Relaxed structures from a DFT study of these cases:
- bis(ethylbenzene)molybdenum adsorbed on a full inhibitor layer of trimethoxy(propyl)silane (bound by Si(nPr)(OMe)3 → SiC5H13O2* + CH2O* + ½ H2; 2.0 per nm²) on bare W(110)
- the reaction Mo(PhEt)2 → C16H19Mo* + H* (by C-H scission; Mo(PhEt)2 = bis(ethylbenzene)molybdenum) at a full inhibitor layer of trimethoxy(propyl)silane (bound by Si(nPr)(OMe)3 → SiC5H13O2* + CH2O* + ½ H2; 2.0 per nm²) on bare W(110)
- the reaction [CH2O]* + Mo(PhEt)2 → [CH2O]Mo(PhEt)* + PhEt (Mo(PhEt)2 = bis(ethylbenzene)molybdenum) at a full inhibitor layer of trimethoxy(propyl)silane (bound by Si(nPr)(OMe)3 → SiC5H13O2* + CH2O* + ½ H2; 2.0 per nm²) on bare W(110)
- bis(ethylbenzene)molybdenum adsorbed on a full inhibitor layer of trimethoxy(propyl)silane (bound by Si(nPr)(OMe)3 → SiC5H13O2* + CH2O* + ½ H2; 2.0 per nm²), less one molecule per cell, on bare W(110)
- the reaction Mo(PhEt)2 → C16H19Mo* + H* (by C-H scission; Mo(PhEt)2 = bis(ethylbenzene)molybdenum) at a full inhibitor layer of trimethoxy(propyl)silane (bound by Si(nPr)(OMe)3 → SiC5H13O2* + CH2O* + ½ H2; 2.0 per nm²), less one molecule per cell, on bare W(110)

They can include metastable forms and reference structures, such as a clean host or a free molecule. Learned potentials proposed many of the starting structures, and made any amorphous part.

A slab (C34H65MoO9Si3W84), relaxed in r2SCAN+rVV10 with the first 42 atoms held:
196
Lattice="12.9382 0 0 -5.9863 11.47 0 0 0 32.5" pbc="T T F"
W 3.862 0.273 6
W 11.586 0.819 6
W 6.373 1.365 6
W 1.159 1.912 6
W 8.883 2.458 6
W 3.669 3.004 6
W -1.545 3.55 6
W 6.179 4.096 6
W 0.965 4.643 6
W 8.69 5.189 6
W 3.476 5.735 6
W -1.738 6.281 6
W 5.986 6.827 6
W 0.772 7.374 6
W 8.497 7.92 6
W 3.283 8.466 6
W -1.931 9.012 6
W 5.793 9.558 6
W 0.579 10.104 6
W -4.635 10.651 6
W 3.09 11.197 6
W 0 0 8.235
W 7.724 0.546 8.235
W 2.51 1.092 8.235
W 10.235 1.639 8.235
W 5.021 2.185 8.235
W -0.193 2.731 8.235
W 7.531 3.277 8.235
W 2.317 3.823 8.235
W 10.042 4.37 8.235
W 4.828 4.916 8.235
W -0.386 5.462 8.235
W 7.338 6.008 8.235
W 2.124 6.554 8.235
W -3.09 7.101 8.235
W 4.635 7.647 8.235
W -0.579 8.193 8.235
W 7.145 8.739 8.235
W 1.931 9.285 8.235
W -3.283 9.832 8.235
W 4.441 10.378 8.235
W -0.772 10.924 8.235
W 5.996 6.821 10.441
W -4.622 10.644 10.419
W 3.868 0.277 10.485
W 11.592 0.816 10.45
W 6.376 1.364 10.479
W 1.152 1.924 10.479
W 8.873 2.466 10.474
W 3.671 2.994 10.476
W -1.552 3.52 10.493
W 6.171 4.104 10.49
W 0.959 4.651 10.454
W 8.694 5.187 10.491
W 3.483 5.73 10.488
W -1.741 6.278 10.465
W 0.806 7.375 10.453
W 8.497 7.908 10.479
W 3.271 8.47 10.485
W -1.93 9.004 10.468
W 5.777 9.561 10.463
W 0.57 10.113 10.479
W 3.086 11.199 10.496
W 7.708 0.528 12.625
W 10.085 4.415 12.643
W 4.807 4.95 12.638
W -0.367 5.419 12.592
W -0.538 8.133 12.591
W 7.176 8.743 12.623
W -3.3 9.83 12.636
W 6.976 11.409 12.559
W 2.457 1.072 12.674
W 10.197 1.619 12.744
W 5.004 2.172 12.693
W -0.199 2.743 12.694
W 7.497 3.287 12.661
W 2.323 3.805 12.698
W 7.324 6.035 12.716
W 2.114 6.504 12.738
W -3.058 7.169 12.72
W 4.585 7.685 12.655
W 1.933 9.319 12.697
W 4.471 10.41 12.692
W -0.792 10.924 12.671
O 11.664 1.826 14.337
C -1.954 8.56 14.326
O -2.056 10.003 14.298
C 11.661 0.387 14.355
O 8.542 6.556 14.407
C 7.423 7.394 14.493
H 12.745 0.069 14.555
H -0.833 8.352 14.556
H 7.709 8.486 14.652
Si 9.253 2.67 14.842
Si 3.062 2.762 14.841
Si 3.452 7.894 14.845
O 2.579 1.072 14.884
O 4.778 2.383 14.882
O 7.623 3.188 14.896
O 10 4.227 14.855
O 2.25 6.656 14.944
O 2.384 9.274 14.885
H 11.139 0.012 15.238
H -2.448 8.16 15.215
H 6.742 7.083 15.288
H 6.201 4.524 15.5
H -4.408 10.889 15.532
H 4.793 0.447 15.64
H 6.355 1.303 15.583
H -0.992 4.255 15.564
H -1.876 5.805 15.583
H 0.29 6.801 15.593
H 1.04 10.561 15.734
C 5.291 1.408 15.791
C -1.961 4.731 15.756
H 5.814 9.239 15.816
C 1.847 0.411 15.9
C 7.144 4.122 15.871
H 1.123 5.273 15.925
C 1.241 6.357 15.899
H 0.623 8.855 15.924
C 1.446 9.568 15.923
H 7.865 4.933 16
H 0.938 0.97 16.157
H 9.169 0.005 16.314
H 3.54 5.227 16.433
C 4.289 7.902 16.548
C 9.622 2.083 16.605
H 4.861 6.966 16.602
H 10.71 1.994 16.701
C 2.757 3.234 16.661
C 5.237 9.087 16.737
H 2.464 0.305 16.797
H 5.142 1.755 16.821
H 1.692 3.464 16.786
H 6.982 3.593 16.815
H -2.274 4.547 16.785
H 1.529 6.735 16.883
H 1.951 9.544 16.892
H 4.648 9.999 16.87
C 8.956 0.788 17.048
H 7.867 0.907 17.039
H -3.326 9.282 17.02
H 4.665 4.098 17.135
C 3.613 4.401 17.145
H 2.945 2.362 17.301
H 9.328 2.896 17.285
H 3.566 7.856 17.375
C -2.444 8.997 17.583
H -1.623 11.007 17.647
H -3.006 6.907 17.715
H 6.822 8.038 17.779
C 6.191 8.923 17.913
C -1.478 9.972 17.932
C -2.257 7.648 17.977
H 6.856 9.786 18.022
H -0.404 5.299 18.261
C 9.397 0.342 18.438
H 10.484 0.227 18.483
C 3.243 4.879 18.543
H 2.201 5.209 18.572
C -1.115 7.253 18.727
C -0.343 9.599 18.688
H 2.965 10.854 18.721
H 3.87 5.713 18.867
H 5.642 8.801 18.852
H 0.385 10.35 18.978
C -0.923 5.803 19.09
C -0.163 8.249 19.082
H 9.114 1.08 19.192
H -1.912 5.337 19.152
H 3.348 4.072 19.274
H 0.705 7.981 19.672
Mo -2.201 8.951 19.833
H -4.66 10.773 19.996
H 7.768 8.341 20.22
H 0.878 5.879 20.318
C -0.159 5.548 20.383
H -0.143 4.481 20.613
C -4.003 10.135 20.576
H 8.655 6.087 20.719
C -4.291 8.755 20.702
H 3.377 0.257 21.065
H -0.625 6.078 21.215
C -2.842 10.675 21.179
C -3.435 7.896 21.446
C 9.147 6.448 21.628
H -2.877 5.861 21.748
C -1.98 9.832 21.924
C -2.286 8.455 22.062
H -1.088 10.238 22.386
H -1.623 7.812 22.632
H 7.302 6.795 22.721
C 8.23 6.231 22.834
H 7.975 5.176 22.948
H 8.713 6.567 23.753

A slab (C34H65MoO9Si3W84), relaxed in r2SCAN+rVV10 with the first 42 atoms held:
196
Lattice="12.9382 0 0 -5.9863 11.47 0 0 0 32.5" pbc="T T F"
W 3.862 0.273 6
W 11.586 0.819 6
W 6.373 1.365 6
W 1.159 1.912 6
W 8.883 2.458 6
W 3.669 3.004 6
W -1.545 3.55 6
W 6.179 4.096 6
W 0.965 4.643 6
W 8.69 5.189 6
W 3.476 5.735 6
W -1.738 6.281 6
W 5.986 6.827 6
W 0.772 7.374 6
W 8.497 7.92 6
W 3.283 8.466 6
W -1.931 9.012 6
W 5.793 9.558 6
W 0.579 10.104 6
W -4.635 10.651 6
W 3.09 11.197 6
W 0 0 8.235
W 7.724 0.546 8.235
W 2.51 1.092 8.235
W 10.235 1.639 8.235
W 5.021 2.185 8.235
W -0.193 2.731 8.235
W 7.531 3.277 8.235
W 2.317 3.823 8.235
W 10.042 4.37 8.235
W 4.828 4.916 8.235
W -0.386 5.462 8.235
W 7.338 6.008 8.235
W 2.124 6.554 8.235
W -3.09 7.101 8.235
W 4.635 7.647 8.235
W -0.579 8.193 8.235
W 7.145 8.739 8.235
W 1.931 9.285 8.235
W -3.283 9.832 8.235
W 4.441 10.378 8.235
W -0.772 10.924 8.235
W 11.591 0.815 10.449
W 5.996 6.821 10.442
W -4.62 10.644 10.418
W 3.868 0.277 10.487
W 6.375 1.364 10.479
W 1.152 1.925 10.479
W 8.871 2.466 10.471
W 3.672 2.994 10.476
W -1.553 3.523 10.496
W 6.171 4.104 10.489
W 0.958 4.651 10.454
W 8.696 5.186 10.495
W 3.483 5.732 10.489
W -1.74 6.278 10.467
W 0.806 7.375 10.453
W 8.498 7.907 10.48
W 3.272 8.469 10.486
W -1.93 9.004 10.469
W 5.778 9.56 10.462
W 0.569 10.112 10.478
W 3.084 11.197 10.491
W 7.709 0.529 12.623
W 4.807 4.95 12.636
W -0.367 5.418 12.596
W -0.536 8.133 12.591
W 7.179 8.743 12.621
W -3.3 9.833 12.637
W -5.955 11.409 12.554
W 2.458 1.077 12.68
W 10.2 1.617 12.718
W 5.003 2.169 12.698
W -0.204 2.741 12.697
W 7.495 3.287 12.658
W 2.319 3.811 12.689
W 10.087 4.413 12.657
W 7.326 6.034 12.714
W 2.116 6.509 12.741
W -3.055 7.166 12.724
W 4.587 7.686 12.66
W 1.931 9.319 12.695
W 4.476 10.41 12.689
W -0.791 10.926 12.673
C 11.664 0.358 14.334
O 11.638 1.798 14.33
C -1.949 8.552 14.323
O -2.054 9.997 14.299
O 8.536 6.565 14.406
H 12.754 0.064 14.545
C 7.416 7.398 14.487
H -0.829 8.35 14.559
H 7.7 8.494 14.638
Si 9.197 2.634 14.817
Si 3.069 2.791 14.832
O 2.578 1.106 14.897
O 4.777 2.391 14.897
O 7.585 3.196 14.902
O 9.979 4.165 14.894
Si 3.468 7.904 14.856
O 2.367 9.264 14.865
O 2.282 6.646 14.964
H -2.451 8.146 15.204
H 5.161 11.434 15.21
H 6.737 7.096 15.288
H 6.251 4.673 15.369
H -1.018 4.137 15.612
H -4.406 10.935 15.569
H 4.797 0.453 15.66
H 6.34 1.348 15.693
H 0.74 5.571 15.739
H -1.895 5.692 15.731
H 0.472 7.327 15.737
C 5.263 1.426 15.837
C 7.126 4.2 15.819
C -1.983 4.609 15.83
H 0.558 9.648 15.794
H 1.754 10.955 15.849
C 1.829 0.47 15.916
C 1.216 6.541 15.896
C 1.622 9.871 15.914
H 7.905 4.948 15.98
H 0.909 1.026 16.136
H 5.777 9.39 16.09
H 9.463 0.71 16.29
H 3.626 5.289 16.431
C 9.585 1.784 16.47
H 10.659 1.922 16.643
C 2.73 3.344 16.621
C 4.223 7.991 16.598
H 1.689 3.685 16.678
H 4.9 7.136 16.711
H 4.318 10.143 16.689
H 2.427 0.395 16.83
H 6.847 3.719 16.757
H 10.633 4.362 16.845
C 4.988 9.29 16.847
H 5.043 1.768 16.854
H 1.611 6.603 16.914
H -4.548 9.131 16.931
H 1.976 9.511 16.885
H -2.212 10.044 17.021
H 4.7 4.077 17.072
C 3.67 4.44 17.117
H 2.8 2.481 17.295
H 3.453 7.859 17.372
C -3.753 8.557 17.392
C -2.437 9.081 17.462
H 7.748 1.936 17.6
C 8.814 2.142 17.741
H 8.889 3.215 17.949
H 7.903 6.877 17.892
C 8.91 7.28 17.936
C -1.402 8.317 18.06
H -0.403 8.734 18.114
C 5.591 9.392 18.242
H 6.31 8.589 18.424
H 6.116 10.341 18.381
C 3.361 4.889 18.539
H -0.149 5.554 18.464
H 2.332 5.244 18.62
C -2.997 6.541 18.564
C -1.667 7.043 18.627
H 9.232 0.279 18.765
C 9.32 1.354 18.945
H 4.022 5.697 18.866
H 9.72 5.573 19.003
H 4.814 9.322 19.009
H 10.377 1.566 19.131
H 3.472 4.058 19.243
C -0.577 6.203 19.243
H 1.149 7.538 19.191
Mo -3.092 8.572 19.568
H 8.762 1.591 19.853
C 0.54 6.992 19.915
H -1.04 5.53 19.971
H -5.094 10.85 19.966
H 3.283 0.072 20.224
H 1.209 6.325 20.46
C -4.393 10.2 20.477
H 0.122 7.717 20.616
C -3.04 10.594 20.626
H 7.075 8.65 20.864
C 8.11 8.951 20.987
C -2.125 9.731 21.274
H -1.084 10.02 21.374
H 7.733 6.378 21.598
C -3.921 8.075 21.638
C -2.566 8.48 21.777
H 9.355 6.045 22.184
C 8.541 6.774 22.22
H -1.862 7.813 22.264
C 8.055 6.938 23.661
H 7.227 7.647 23.712
H 7.714 5.987 24.072
H 8.855 7.318 24.299

A slab (C18H45O9Si3W84), relaxed in r2SCAN+rVV10 with the first 42 atoms held:
159
Lattice="12.9382 0 0 -5.9863 11.47 0 0 0 27.5" pbc="T T F"
W 3.862 0.273 6
W 11.586 0.819 6
W 6.373 1.365 6
W 1.159 1.912 6
W 8.883 2.458 6
W 3.669 3.004 6
W -1.545 3.55 6
W 6.179 4.096 6
W 0.965 4.643 6
W 8.69 5.189 6
W 3.476 5.735 6
W -1.738 6.281 6
W 5.986 6.827 6
W 0.772 7.374 6
W 8.497 7.92 6
W 3.283 8.466 6
W -1.931 9.012 6
W 5.793 9.558 6
W 0.579 10.104 6
W -4.635 10.651 6
W 3.09 11.197 6
W 0 0 8.235
W 7.724 0.546 8.235
W 2.51 1.092 8.235
W 10.235 1.639 8.235
W 5.021 2.185 8.235
W -0.193 2.731 8.235
W 7.531 3.277 8.235
W 2.317 3.823 8.235
W 10.042 4.37 8.235
W 4.828 4.916 8.235
W -0.386 5.462 8.235
W 7.338 6.008 8.235
W 2.124 6.554 8.235
W -3.09 7.101 8.235
W 4.635 7.647 8.235
W -0.579 8.193 8.235
W 7.145 8.739 8.235
W 1.931 9.285 8.235
W -3.283 9.832 8.235
W 4.441 10.378 8.235
W -0.772 10.924 8.235
W 11.591 0.815 10.449
W 5.998 6.82 10.438
W -4.62 10.644 10.416
W 3.868 0.277 10.485
W 6.375 1.364 10.48
W 1.151 1.925 10.478
W 8.871 2.466 10.47
W 3.671 2.994 10.476
W -1.553 3.524 10.496
W 6.171 4.104 10.489
W 0.958 4.652 10.456
W 8.698 5.187 10.496
W 3.482 5.731 10.489
W -1.74 6.279 10.469
W 0.805 7.375 10.457
W 8.499 7.907 10.48
W 3.271 8.468 10.484
W -1.929 9.003 10.47
W 5.778 9.561 10.462
W 0.57 10.112 10.478
W 3.084 11.197 10.49
W 7.707 0.531 12.621
W 4.807 4.949 12.635
W -0.366 5.42 12.598
W 4.593 7.684 12.649
W -0.536 8.134 12.598
W 7.181 8.742 12.621
W -3.3 9.831 12.633
W 6.982 11.409 12.554
W 2.456 1.075 12.675
W 10.198 1.617 12.714
W 5 2.172 12.7
W -0.207 2.74 12.696
W 7.493 3.287 12.659
W 2.318 3.809 12.692
W 10.087 4.413 12.657
W 7.328 6.037 12.716
W 2.117 6.509 12.747
W -3.051 7.171 12.734
W 1.934 9.319 12.691
W 4.477 10.408 12.689
W -0.791 10.926 12.67
C 11.674 0.357 14.338
O 11.636 1.796 14.328
O -2.054 10.015 14.293
O 8.54 6.562 14.408
C -1.958 8.571 14.351
C 7.42 7.398 14.491
H 12.765 0.072 14.557
H -0.837 8.368 14.573
H 7.704 8.491 14.648
Si 9.189 2.628 14.814
Si 3.046 2.769 14.837
Si 3.494 7.917 14.849
O 2.562 1.084 14.881
O 4.758 2.385 14.897
O 7.577 3.193 14.902
O 9.972 4.159 14.898
O 2.421 9.297 14.858
O 2.291 6.677 14.968
H 5.166 11.431 15.21
H 6.739 7.092 15.288
H -2.455 8.194 15.252
H 6.228 4.653 15.378
H -4.316 10.84 15.54
H 4.804 0.442 15.646
H -1.036 4.098 15.647
H 6.329 1.363 15.706
H -1.866 5.677 15.693
H 0.456 7.322 15.694
C 5.25 1.421 15.835
C 7.107 4.186 15.826
C -1.991 4.601 15.834
H 0.802 5.586 15.826
H 0.63 9.622 15.844
H 1.757 10.987 15.801
C 1.924 0.361 15.92
C 1.233 6.585 15.911
H 5.817 9.338 15.916
C 1.684 9.903 15.914
H 7.879 4.941 15.989
H 9.483 0.686 16.245
H 1.014 0.876 16.25
H 3.527 5.269 16.448
C 9.576 1.758 16.457
C 2.683 3.301 16.624
H 4.901 7.056 16.644
C 4.291 7.966 16.57
H 10.644 1.916 16.65
H 1.63 3.609 16.67
H 2.604 0.251 16.77
H 6.834 3.698 16.761
C 5.182 9.189 16.797
H 5.009 1.753 16.852
H 10.603 4.395 16.852
H 1.624 6.739 16.921
H 2.094 9.598 16.88
H 4.557 10.088 16.87
H 4.622 4.09 17.114
C 3.58 4.424 17.137
H 2.769 2.435 17.294
H 3.55 7.885 17.377
H 7.713 1.873 17.549
C 8.777 2.059 17.725
H 8.859 3.118 17.99
H 6.709 8.206 17.973
C 6.053 9.079 18.041
H 6.683 9.963 18.174
C 3.236 4.869 18.553
H 2.198 5.207 18.617
H 9.124 0.139 18.666
C 9.244 1.201 18.896
H 3.878 5.687 18.889
H 5.443 8.963 18.941
H 10.303 1.371 19.106
H 3.349 4.042 19.26
H 8.681 1.414 19.808

A slab (C18H45O9Si3W84), relaxed in r2SCAN+rVV10 with the first 42 atoms held:
159
Lattice="12.9382 0 0 -5.9863 11.47 0 0 0 27.5" pbc="T T F"
W 3.862 0.273 6
W 11.586 0.819 6
W 6.373 1.365 6
W 1.159 1.912 6
W 8.883 2.458 6
W 3.669 3.004 6
W -1.545 3.55 6
W 6.179 4.096 6
W 0.965 4.643 6
W 8.69 5.189 6
W 3.476 5.735 6
W -1.738 6.281 6
W 5.986 6.827 6
W 0.772 7.374 6
W 8.497 7.92 6
W 3.283 8.466 6
W -1.931 9.012 6
W 5.793 9.558 6
W 0.579 10.104 6
W -4.635 10.651 6
W 3.09 11.197 6
W 0 0 8.235
W 7.724 0.546 8.235
W 2.51 1.092 8.235
W 10.235 1.639 8.235
W 5.021 2.185 8.235
W -0.193 2.731 8.235
W 7.531 3.277 8.235
W 2.317 3.823 8.235
W 10.042 4.37 8.235
W 4.828 4.916 8.235
W -0.386 5.462 8.235
W 7.338 6.008 8.235
W 2.124 6.554 8.235
W -3.09 7.101 8.235
W 4.635 7.647 8.235
W -0.579 8.193 8.235
W 7.145 8.739 8.235
W 1.931 9.285 8.235
W -3.283 9.832 8.235
W 4.441 10.378 8.235
W -0.772 10.924 8.235
W 5.996 6.821 10.441
W -4.622 10.643 10.418
W 3.869 0.277 10.484
W 11.592 0.815 10.451
W 6.377 1.364 10.48
W 1.152 1.924 10.478
W 8.873 2.466 10.475
W 3.672 2.993 10.476
W -1.552 3.52 10.492
W 6.171 4.103 10.49
W 0.96 4.651 10.454
W 8.695 5.188 10.492
W 3.482 5.73 10.487
W -1.741 6.278 10.465
W 0.804 7.375 10.454
W 8.497 7.907 10.479
W 3.271 8.47 10.486
W -1.93 9.003 10.468
W 5.776 9.561 10.464
W 0.571 10.112 10.479
W 3.087 11.2 10.496
W 7.709 0.528 12.626
W 10.085 4.416 12.644
W 4.807 4.948 12.638
W -0.367 5.42 12.591
W -0.54 8.131 12.594
W 7.176 8.744 12.622
W -3.301 9.829 12.632
W 6.975 11.407 12.56
W 2.457 1.069 12.669
W 10.195 1.623 12.743
W 5.005 2.173 12.697
W -0.199 2.744 12.691
W 7.496 3.285 12.663
W 2.325 3.801 12.699
W 7.324 6.035 12.715
W 2.115 6.501 12.734
W -3.057 7.174 12.727
W 4.586 7.685 12.654
W 1.935 9.318 12.696
W 4.473 10.41 12.697
W -0.789 10.922 12.668
O 11.671 1.828 14.332
C -1.963 8.569 14.347
O -2.048 10.013 14.289
C 11.684 0.39 14.363
O 8.537 6.558 14.405
C 7.417 7.393 14.491
H 12.769 0.085 14.574
H -0.843 8.354 14.564
H 7.7 8.485 14.651
Si 3.048 2.746 14.848
Si 9.258 2.68 14.843
Si 3.456 7.883 14.847
O 2.553 1.065 14.871
O 4.763 2.368 14.886
O 7.624 3.185 14.895
O 9.997 4.24 14.856
O 2.257 6.642 14.938
O 2.385 9.263 14.887
H 11.151 0.015 15.24
H 6.736 7.081 15.285
H -2.46 8.2 15.251
H 6.184 4.5 15.506
H -4.32 10.809 15.507
H 6.345 1.302 15.596
H -1.003 4.277 15.581
H -1.883 5.828 15.558
H 0.299 6.802 15.576
H 4.79 0.438 15.668
H 1.065 10.578 15.722
C 5.282 1.404 15.807
C -1.971 4.76 15.757
C 1.962 0.307 15.914
C 7.137 4.114 15.871
H 1.112 5.262 15.901
C 1.243 6.345 15.885
H 0.62 8.879 15.923
H 5.814 9.235 15.86
C 1.454 9.581 15.923
H 7.845 4.936 15.994
H 9.153 0.026 16.323
H 1.084 0.824 16.318
H 3.501 5.212 16.473
C 9.635 2.098 16.603
H 4.866 6.968 16.615
C 4.277 7.892 16.555
H 2.687 0.147 16.717
H 10.722 1.996 16.691
C 2.73 3.21 16.666
H 5.133 1.761 16.831
H 1.662 3.437 16.778
H 6.99 3.586 16.818
H -2.293 4.598 16.788
C 5.197 9.097 16.756
H 4.587 10.002 16.834
H 1.536 6.706 16.874
H 1.959 9.559 16.892
C 8.955 0.814 17.056
H 7.869 0.949 17.054
H 4.631 4.08 17.159
C 3.577 4.375 17.171
H 2.908 2.333 17.299
H 9.355 2.916 17.281
H 3.547 7.832 17.373
H 6.738 8.103 17.907
C 6.092 8.982 17.983
H 6.735 9.86 18.096
C 9.402 0.368 18.444
H 10.484 0.222 18.476
C 3.203 4.826 18.578
H 2.155 5.135 18.624
H 2.944 10.898 18.744
H 3.817 5.667 18.91
H 5.5 8.88 18.896
H 9.149 1.122 19.193
H 3.331 4.011 19.295

A slab (C34H65MoO9Si3W84), relaxed in r2SCAN+rVV10 with the first 42 atoms held:
196
Lattice="12.9382 0 0 -5.9863 11.47 0 0 0 32.5" pbc="T T F"
W 3.862 0.273 6
W 11.586 0.819 6
W 6.373 1.365 6
W 1.159 1.912 6
W 8.883 2.458 6
W 3.669 3.004 6
W -1.545 3.55 6
W 6.179 4.096 6
W 0.965 4.643 6
W 8.69 5.189 6
W 3.476 5.735 6
W -1.738 6.281 6
W 5.986 6.827 6
W 0.772 7.374 6
W 8.497 7.92 6
W 3.283 8.466 6
W -1.931 9.012 6
W 5.793 9.558 6
W 0.579 10.104 6
W -4.635 10.651 6
W 3.09 11.197 6
W 0 0 8.235
W 7.724 0.546 8.235
W 2.51 1.092 8.235
W 10.235 1.639 8.235
W 5.021 2.185 8.235
W -0.193 2.731 8.235
W 7.531 3.277 8.235
W 2.317 3.823 8.235
W 10.042 4.37 8.235
W 4.828 4.916 8.235
W -0.386 5.462 8.235
W 7.338 6.008 8.235
W 2.124 6.554 8.235
W -3.09 7.101 8.235
W 4.635 7.647 8.235
W -0.579 8.193 8.235
W 7.145 8.739 8.235
W 1.931 9.285 8.235
W -3.283 9.832 8.235
W 4.441 10.378 8.235
W -0.772 10.924 8.235
W 11.597 0.814 10.443
W 0.946 4.644 10.435
W -4.62 10.645 10.407
W 3.867 0.268 10.491
W 6.38 1.375 10.464
W 1.163 1.923 10.481
W 8.871 2.46 10.464
W 3.666 2.986 10.47
W -1.548 3.522 10.482
W 6.169 4.101 10.482
W 8.688 5.184 10.472
W 3.471 5.732 10.471
W -1.723 6.301 10.485
W 5.973 6.827 10.459
W 0.778 7.383 10.501
W 8.501 7.918 10.477
W 3.284 8.481 10.495
W -1.914 8.995 10.472
W 5.784 9.55 10.451
W 0.57 10.078 10.52
W 3.081 11.202 10.488
W -5.94 11.4 12.543
W 7.738 0.524 12.619
W 10.052 4.359 12.616
W 4.794 4.931 12.602
W -0.36 5.413 12.604
W 2.103 6.548 12.61
W 7.175 8.725 12.585
W -0.75 10.991 12.609
W 2.458 1.071 12.703
W 10.209 1.621 12.726
W 4.993 2.185 12.702
W -0.196 2.741 12.673
W 7.492 3.269 12.658
W 2.301 3.834 12.676
W 7.307 6.007 12.705
W -3.129 7.066 12.666
W 4.59 7.609 12.682
W -3.313 9.83 12.691
W 4.527 10.411 12.73
W 1.95 9.255 12.751
W -0.518 8.166 13.042
H -1.511 6.662 13.707
O -1.628 9.749 14.023
O 11.712 1.851 14.295
C 11.718 0.418 14.35
O 8.585 6.573 14.389
H 12.831 0.121 14.484
C 7.438 7.371 14.463
H 7.679 8.469 14.623
Si 9.238 2.648 14.825
Si 3.047 2.9 14.842
C -2.877 9.64 14.771
O 4.748 2.468 14.904
O 7.612 3.18 14.887
O 10.019 4.177 14.858
O 4.474 7.664 14.909
Si 4.044 9.314 14.883
O 2.525 1.239 15.032
O 2.311 9.388 15.009
H 2.477 11.456 14.981
H -0.861 4.122 15.15
H 11.315 0.113 15.31
H 6.177 4.55 15.338
H 6.766 7.047 15.26
H -2.847 8.697 15.312
H 0.858 10.792 15.309
C -0.155 8.018 15.387
H -2.952 10.496 15.437
H 0.489 5.951 15.466
H 2.864 6.524 15.504
C 1.914 10.661 15.506
H 6.322 1.371 15.587
C -1.768 4.511 15.63
H 4.457 5.744 15.594
H 4.742 0.542 15.679
H -1.716 5.594 15.69
C 5.265 1.492 15.813
C 7.083 4.154 15.796
C 3.915 6.677 15.76
H 0.665 1.513 15.935
H 7.801 4.961 15.936
H -4.703 11.314 15.873
C 1.562 0.889 16.015
C 0.393 6.878 16.028
H -0.818 10.018 15.957
H 6.681 9.76 16.216
C -0.313 9.126 16.291
H 2.602 4.753 16.352
H 9.394 0.888 16.546
C 9.651 1.944 16.538
C 2.622 3.678 16.535
H 10.746 1.968 16.591
H -1.857 4.097 16.634
H 2.118 10.726 16.575
H 1.568 3.426 16.719
H 6.848 3.674 16.746
C 4.563 9.753 16.665
H 5.141 1.834 16.84
H 9.303 5.859 16.831
H 4.003 6.992 16.805
H -4.14 8.274 16.916
H 4.376 10.806 16.887
H 1.996 1.007 17.012
C 6.016 9.438 17.028
H 6.155 8.355 17.104
C 0.922 6.896 17.347
H 3.88 9.201 17.329
H 4.494 3.674 17.61
C -3.234 6.449 17.644
Mo -1.224 7.573 17.65
C 0.305 9.237 17.575
H 0.403 11.357 17.576
C -3.499 7.833 17.671
C 9.07 2.574 17.809
C 3.448 3.406 17.796
H 9.068 3.666 17.751
H 1.354 5.994 17.762
H 8.019 2.28 17.911
H 3.445 2.336 18.031
C 0.955 8.097 18.094
H 6.382 11.197 18.237
C 6.443 10.108 18.328
C 0.247 10.561 18.309
H -2.147 4.808 18.588
C -2.368 5.866 18.603
H 7.466 9.845 18.605
C -2.916 8.648 18.679
H -3.104 9.717 18.693
H -0.766 10.723 18.691
H 3.068 5.254 18.87
H 10.884 2.447 18.988
C 2.958 4.177 19.018
C 9.837 2.136 19.052
H 1.413 8.112 19.076
H 2.279 10.556 19.067
H 9.829 1.047 19.151
H 1.902 3.974 19.213
H 5.787 9.812 19.151
C 1.262 10.724 19.431
C -1.818 6.681 19.63
C -2.106 8.066 19.693
H 7.204 0.262 19.846
H 3.524 3.909 19.914
H 9.415 2.564 19.964
H 1.083 10.023 20.248
H -1.162 6.243 20.375
H -1.431 9.918 20.526
C -1.598 8.886 20.843
H -0.633 8.491 21.173
H -3.554 9.276 21.703
C -2.589 8.867 22.01
H -2.757 7.846 22.357
H -2.219 9.458 22.849
